Relaxed surfaces of Ca3SrSiGe (R-3m)

Miller indices refer to the conventional cell with roughly a = 5.2 Å, c = 50.4 Å. A slab's termination, or an adsorbate's site, needn't be the most stable one. Unless it was free, the lattice is the bulk crystal's, which may come from another functional.

A (0001) slab with O added as an adsorbate (Ca18Ge6OSi6Sr6), relaxed in r2SCAN with the first 18 atoms held:
37
Lattice="0 8.9107 0 -7.7169 4.4553 0 0 0 30.005" pbc="T T F"
Sr 0 0 6.383
Sr -2.572 4.455 6.383
Sr -5.145 8.911 6.383
Ge -5.145 2.97 7.585
Ge 0 2.97 7.585
Ge -2.572 7.426 7.585
Ca -2.572 1.485 8.63
Ca -5.145 5.94 8.63
Ca 0 5.94 8.63
Ca -5.145 2.97 10.686
Ca 0 2.97 10.686
Ca -2.572 7.426 10.686
Si -2.572 1.485 11.709
Si -5.145 5.94 11.709
Si 0 5.94 11.709
Ca 0 0 12.718
Ca -2.572 4.455 12.718
Ca -5.145 8.911 12.718
Ca -0.017 5.927 14.788
Ca -5.142 5.96 14.787
Ca -2.566 10.391 14.776
Si -2.574 4.455 15.796
Si -5.147 8.912 15.798
Si -7.712 13.361 15.792
Ca -5.153 11.883 16.721
Ca -0.026 2.948 16.826
Ca -2.57 7.458 16.826
Ca -2.521 4.548 18.889
Ca -5.204 8.819 18.893
Ca -7.697 13.347 18.933
Ge -0.035 3.019 19.908
Ge -2.638 7.425 19.908
Ge -5.032 11.809 19.863
O -6.566 12.699 20.748
Sr -5.303 5.785 21.144
Sr -7.665 10.6 21.142
Sr -2.472 10.334 21.189

A (0001) slab with O added as an adsorbate (Ca18Ge6OSi6Sr6, net moment 2 μB), relaxed in r2SCAN with the first 18 atoms held:
37
Lattice="0 8.9107 0 -7.7169 4.4553 0 0 0 30.005" pbc="T T F"
Sr 0 0 6.383
Sr -2.572 4.455 6.383
Sr -5.145 8.911 6.383
Ge -5.145 2.97 7.585
Ge 0 2.97 7.585
Ge -2.572 7.426 7.585
Ca -2.572 1.485 8.63
Ca -5.145 5.94 8.63
Ca 0 5.94 8.63
Ca -5.145 2.97 10.686
Ca 0 2.97 10.686
Ca -2.572 7.426 10.686
Si -2.572 1.485 11.709
Si -5.145 5.94 11.709
Si 0 5.94 11.709
Ca 0 0 12.718
Ca -2.572 4.455 12.718
Ca -5.145 8.911 12.718
Ca -5.145 5.941 14.784
Ca -0.002 5.943 14.783
Ca -2.572 10.394 14.783
Si 0.001 0.001 15.786
Si -2.573 4.454 15.797
Si -5.147 8.912 15.797
Ca -0.003 2.986 16.788
Ca -2.585 7.42 16.8
Ca -5.134 11.872 16.788
Ca -7.709 4.461 18.845
Ca -2.576 4.465 18.95
Ca -5.14 8.905 18.95
Ge -4.94 2.853 19.872
Ge -0.001 3.21 19.872
Ge -2.771 7.313 19.868
O -7.697 4.47 21.113
Sr -2.073 1.198 21.233
Sr -5.608 5.675 21.221
Sr -0.001 6.521 21.235

A (0001) slab with O added as an adsorbate (Ca18Ge6OSi6Sr6), relaxed in r2SCAN with the first 18 atoms held:
37
Lattice="0 8.9107 0 -7.7169 4.4553 0 0 0 30.005" pbc="T T F"
Sr 0 0 6.383
Sr -2.572 4.455 6.383
Sr -5.145 8.911 6.383
Ge -5.145 2.97 7.585
Ge 0 2.97 7.585
Ge -2.572 7.426 7.585
Ca -2.572 1.485 8.63
Ca -5.145 5.94 8.63
Ca 0 5.94 8.63
Ca -5.145 2.97 10.686
Ca 0 2.97 10.686
Ca -2.572 7.426 10.686
Si -2.572 1.485 11.709
Si -5.145 5.94 11.709
Si 0 5.94 11.709
Ca 0 0 12.718
Ca -2.572 4.455 12.718
Ca -5.145 8.911 12.718
Ca -2.57 1.487 14.786
Ca -5.146 5.941 14.786
Ca 0 5.939 14.786
Si -2.584 4.463 15.795
Si -5.132 8.918 15.795
Si 0 8.896 15.795
Ca -5.145 2.97 16.792
Ca -7.715 7.427 16.829
Ca -2.573 7.426 16.792
Ca -2.771 4.57 18.872
Ca 0 8.681 18.872
Ca -4.946 9.025 18.873
Ge -0.001 2.969 19.605
Ge -5.145 2.97 20.031
Ge -2.573 7.425 20.031
Sr -2.237 1.678 21.219
Sr 0 5.552 21.22
Sr -5.481 6.134 21.219
O 0 2.97 21.553

A (0001) slab with S added as an adsorbate (Ca18Ge6SSi6Sr6), relaxed in r2SCAN with the first 18 atoms held:
37
Lattice="0 8.9107 0 -7.7169 4.4553 0 0 0 30.005" pbc="T T F"
Sr 0 0 6.383
Sr -2.572 4.455 6.383
Sr -5.145 8.911 6.383
Ge -5.145 2.97 7.585
Ge 0 2.97 7.585
Ge -2.572 7.426 7.585
Ca -2.572 1.485 8.63
Ca -5.145 5.94 8.63
Ca 0 5.94 8.63
Ca -5.145 2.97 10.686
Ca 0 2.97 10.686
Ca -2.572 7.426 10.686
Si -2.572 1.485 11.709
Si -5.145 5.94 11.709
Si 0 5.94 11.709
Ca 0 0 12.718
Ca -2.572 4.455 12.718
Ca -5.145 8.911 12.718
Ca -2.573 1.486 14.786
Ca -5.145 5.94 14.786
Ca -7.714 10.398 14.787
Si -7.716 4.456 15.792
Si -2.571 4.456 15.792
Si -5.144 8.912 15.792
Ca -5.14 2.973 16.829
Ca 0.001 2.971 16.804
Ca -2.572 7.426 16.805
Ca -0.111 0.065 18.857
Ca -2.459 4.522 18.859
Ca -5.145 8.784 18.857
Ge -5.145 2.971 19.679
Ge 0 2.971 19.942
Ge -2.572 7.427 19.942
Sr -2.662 1.538 21.203
Sr -5.144 5.839 21.202
Sr -7.625 10.45 21.206
S -5.147 2.971 22.072

A (0001) slab with S added as an adsorbate (Ca18Ge6SSi6Sr6), relaxed in r2SCAN with the first 18 atoms held:
37
Lattice="0 8.9107 0 -7.7169 4.4553 0 0 0 30.005" pbc="T T F"
Sr 0 0 6.383
Sr -2.572 4.455 6.383
Sr -5.145 8.911 6.383
Ge -5.145 2.97 7.585
Ge 0 2.97 7.585
Ge -2.572 7.426 7.585
Ca -2.572 1.485 8.63
Ca -5.145 5.94 8.63
Ca 0 5.94 8.63
Ca -5.145 2.97 10.686
Ca 0 2.97 10.686
Ca -2.572 7.426 10.686
Si -2.572 1.485 11.709
Si -5.145 5.94 11.709
Si 0 5.94 11.709
Ca 0 0 12.718
Ca -2.572 4.455 12.718
Ca -5.145 8.911 12.718
Ca -2.548 1.486 14.787
Ca -5.143 5.934 14.776
Ca -0.021 5.941 14.787
Si -7.7 4.452 15.789
Si -2.584 4.452 15.788
Si -5.142 8.923 15.801
Ca -5.141 11.828 16.748
Ca -7.659 7.438 16.822
Ca -2.624 7.437 16.822
Ca -2.512 4.451 18.831
Ca -0.054 8.905 18.832
Ca -5.141 9.055 19.016
Ge -0.003 2.968 19.851
Ge -5.144 3.129 19.853
Ge -2.563 7.424 19.852
Sr -2.395 1.416 21.182
Sr -0.168 5.876 21.178
Sr -5.143 6.149 21.166
S -5.138 10.436 21.656

A (0001) slab with S added as an adsorbate (Ca18Ge6SSi6Sr6, net moment 2 μB), relaxed in r2SCAN with the first 18 atoms held:
37
Lattice="0 8.9107 0 -7.7169 4.4553 0 0 0 30.005" pbc="T T F"
Sr 0 0 6.383
Sr -2.572 4.455 6.383
Sr -5.145 8.911 6.383
Ge -5.145 2.97 7.585
Ge 0 2.97 7.585
Ge -2.572 7.426 7.585
Ca -2.572 1.485 8.63
Ca -5.145 5.94 8.63
Ca 0 5.94 8.63
Ca -5.145 2.97 10.686
Ca 0 2.97 10.686
Ca -2.572 7.426 10.686
Si -2.572 1.485 11.709
Si -5.145 5.94 11.709
Si 0 5.94 11.709
Ca 0 0 12.718
Ca -2.572 4.455 12.718
Ca -5.145 8.911 12.718
Ca -5.131 5.948 14.783
Ca -0.004 5.932 14.783
Ca -2.581 10.397 14.783
Si -2.566 4.441 15.785
Si -7.708 4.461 15.803
Si -5.154 8.923 15.785
Ca -5.171 2.99 16.775
Ca -7.713 7.393 16.775
Ca -2.558 7.434 16.806
Ca -2.561 4.502 18.882
Ca -5.099 8.897 18.882
Ca -7.688 4.472 18.96
Ge -4.986 2.906 19.847
Ge -2.655 7.378 19.788
Ge -7.693 7.595 19.847
Sr -5.167 5.928 21.164
Sr -0.028 6.234 21.26
Sr -2.332 10.225 21.26
S -7.541 4.557 21.933
